Relaxed structures: Mg3VRh4

Films of Mg3VRh4 with (10-10) faces were cut to different thicknesses. Each has the bulk's composition, and bare surfaces. Indices refer to the conventional cell of the ordered crystal (R-3m). On the cubic axes of the simpler crystal in which Mg and V aren't told apart, (10-10) is of the type {211}. The in-plane lattice was held at the bulk's, and all atoms relaxed.

The (10-10) surface of Mg3VRh4 (R-3m), 3.7 Å film, relaxed in r2SCAN:
24
Lattice="21.0803 0 0 0 4.3356 0 0 0 15.4953" pbc="T T F"
Mg 6.784 2.168 5.909
Rh 9.921 2.168 5.922
Mg 12.591 2.168 5.913
Mg 1.609 2.168 6.425
Rh 4.258 2.168 6.668
Mg 8.667 0 6.942
Rh 15.44 2.168 7.055
Rh 11.337 0 7.292
Rh 20.178 2.168 7.339
Rh 5.932 0 7.506
V 17.748 2.168 7.464
V 3.513 0 7.748
Mg 14.054 0 7.748
Rh 1.094 0 7.989
V 10.359 2.168 8.031
Rh 16.77 0 8.203
Rh 7.929 2.168 8.156
Rh 12.667 2.168 8.44
Mg 19.44 0 8.553
Rh 2.768 2.168 8.827
Mg 5.417 2.168 9.07
Mg 0.242 2.168 9.587
Mg 15.516 2.168 9.583
Rh 18.186 2.168 9.573

The (10-10) surface of Mg3VRh4 (R-3m), 3.7 Å film, relaxed in PBEsol:
24
Lattice="21.0032 0 0 0 4.3218 0 0 0 15.4953" pbc="T T F"
Mg 6.778 2.161 5.857
Mg 12.55 2.161 5.909
Rh 9.883 2.161 5.958
Mg 1.635 2.161 6.376
Rh 4.292 2.161 6.709
Mg 8.629 0 6.955
Rh 15.394 2.161 7.064
Rh 11.283 0 7.318
V 17.708 2.161 7.428
Rh 20.166 2.161 7.356
Rh 5.917 0 7.514
V 3.501 0 7.748
Mg 14.002 0 7.748
Rh 1.084 0 7.982
Rh 7.838 2.161 8.139
V 10.296 2.161 8.067
Rh 16.721 0 8.177
Rh 12.611 2.161 8.431
Mg 19.376 0 8.541
Rh 2.709 2.161 8.786
Mg 5.366 2.161 9.119
Rh 18.121 2.161 9.538
Mg 0.223 2.161 9.638
Mg 15.454 2.161 9.586

The (10-10) surface of Mg3VRh4 (R-3m), 5.0 Å film, relaxed in r2SCAN:
32
Lattice="21.0803 0 0 0 4.3356 0 0 0 16.7429" pbc="T T F"
Mg 12.513 2.168 6.184
Rh 15.581 2.168 6.375
Mg 6.84 2.168 6.492
Rh 9.898 2.168 6.495
Mg 1.717 2.168 6.605
Rh 20.092 2.168 6.669
V 17.815 2.168 6.838
Rh 4.249 2.168 7.063
Mg 8.711 0 7.343
Rh 11.51 0 7.519
Mg 14.166 0 7.481
Rh 16.845 0 7.569
Mg 19.494 0 7.776
Rh 6.056 0 7.878
Rh 1.068 0 7.954
V 3.566 0 8.131
V 10.488 2.168 8.612
Rh 12.985 2.168 8.789
Rh 7.997 2.168 8.865
Mg 15.64 2.168 8.967
Rh 2.544 2.168 9.224
Rh 18.289 2.168 9.174
Mg 20.968 2.168 9.262
Mg 5.342 2.168 9.4
Rh 9.805 0 9.68
V 17.319 0 9.905
Mg 12.336 0 10.138
Rh 15.042 0 10.074
Rh 4.156 0 10.248
Mg 7.214 0 10.251
Rh 19.553 0 10.368
Mg 1.54 0 10.559

The (10-10) surface of Mg3VRh4 (R-3m), 5.0 Å film, relaxed in PBEsol:
32
Lattice="21.0032 0 0 0 4.3218 0 0 0 16.7429" pbc="T T F"
Mg 12.489 2.161 6.168
Rh 15.573 2.161 6.359
Mg 6.813 2.161 6.469
Rh 9.887 2.161 6.497
Mg 1.754 2.161 6.576
Rh 20.093 2.161 6.737
V 17.798 2.161 6.843
Rh 4.266 2.161 7.117
Mg 8.672 0 7.289
Mg 14.124 0 7.432
Rh 11.473 0 7.532
Rh 16.792 0 7.565
Mg 19.421 0 7.802
Rh 6.038 0 7.901
Rh 1.065 0 7.956
V 3.545 0 8.132
V 10.457 2.161 8.611
Rh 7.965 2.161 8.842
Rh 12.937 2.161 8.787
Mg 15.584 2.161 8.941
Rh 2.529 2.161 9.211
Rh 18.213 2.161 9.178
Mg 20.881 2.161 9.311
Mg 5.33 2.161 9.454
Rh 9.736 0 9.626
V 17.207 0 9.9
Rh 14.912 0 10.006
Rh 4.115 0 10.246
Mg 12.248 0 10.167
Mg 7.189 0 10.273
Rh 19.432 0 10.383
Mg 1.513 0 10.574

The (10-10) surface of Mg3VRh4 (R-3m), 6.2 Å film, relaxed in r2SCAN:
40
Lattice="21.0803 0 0 0 4.3356 0 0 0 17.9905" pbc="T T F"
Mg 1.731 2.168 6.168
Mg 12.467 2.168 6.345
Rh 15.581 2.168 6.425
Mg 7.037 2.168 6.516
Rh 20.097 2.168 6.592
Rh 4.276 2.168 6.738
Rh 9.905 2.168 6.795
V 17.8 2.168 6.793
Rh 1.193 0 7.58
Mg 14.172 0 7.599
Rh 6.008 0 7.728
Rh 11.456 0 7.747
Rh 16.89 0 7.695
Mg 19.528 0 7.743
V 3.6 0 7.838
Mg 8.747 0 7.753
Rh 2.627 2.168 8.921
Rh 13.103 2.168 8.894
Mg 15.729 2.168 8.939
Mg 0 2.168 8.995
V 10.54 2.168 8.995
Mg 5.352 2.168 9.051
Rh 7.977 2.168 9.097
Rh 18.453 2.168 9.07
Mg 1.552 0 10.248
Rh 9.625 0 10.244
Mg 12.334 0 10.238
V 17.48 0 10.152
Rh 4.191 0 10.296
Rh 15.073 0 10.262
Mg 6.909 0 10.392
Rh 19.887 0 10.411
V 3.28 2.168 11.197
Rh 11.175 2.168 11.196
Rh 16.805 2.168 11.252
Rh 0.983 2.168 11.398
Mg 14.043 2.168 11.474
Rh 5.499 2.168 11.566
Mg 8.613 2.168 11.646
Mg 19.349 2.168 11.823

The (10-10) surface of Mg3VRh4 (R-3m), 6.2 Å film, relaxed in PBEsol:
40
Lattice="21.0032 0 0 0 4.3218 0 0 0 17.9905" pbc="T T F"
Mg 1.736 2.161 6.144
Mg 12.45 2.161 6.332
Rh 15.536 2.161 6.429
Mg 7.019 2.161 6.507
Rh 20.06 2.161 6.608
Rh 4.269 2.161 6.759
Rh 9.892 2.161 6.809
V 17.757 2.161 6.804
Rh 1.191 0 7.574
Mg 14.126 0 7.594
Rh 5.979 0 7.729
Mg 8.716 0 7.74
Rh 16.832 0 7.688
Mg 19.463 0 7.749
Rh 11.42 0 7.754
V 3.596 0 7.851
Rh 2.612 2.161 8.909
Rh 13.047 2.161 8.898
Mg 15.669 2.161 8.929
Mg 0 2.161 8.995
V 10.502 2.161 8.995
Mg 5.334 2.161 9.062
Rh 7.956 2.161 9.092
Rh 18.391 2.161 9.081
V 17.408 0 10.139
Mg 1.541 0 10.241
Rh 9.583 0 10.237
Rh 4.171 0 10.302
Mg 12.287 0 10.25
Rh 15.024 0 10.262
Mg 6.877 0 10.396
Rh 19.812 0 10.417
V 3.246 2.161 11.187
Rh 11.112 2.161 11.182
Rh 16.734 2.161 11.231
Rh 0.943 2.161 11.382
Mg 13.985 2.161 11.484
Rh 5.467 2.161 11.562
Mg 8.554 2.161 11.659
Mg 19.267 2.161 11.847
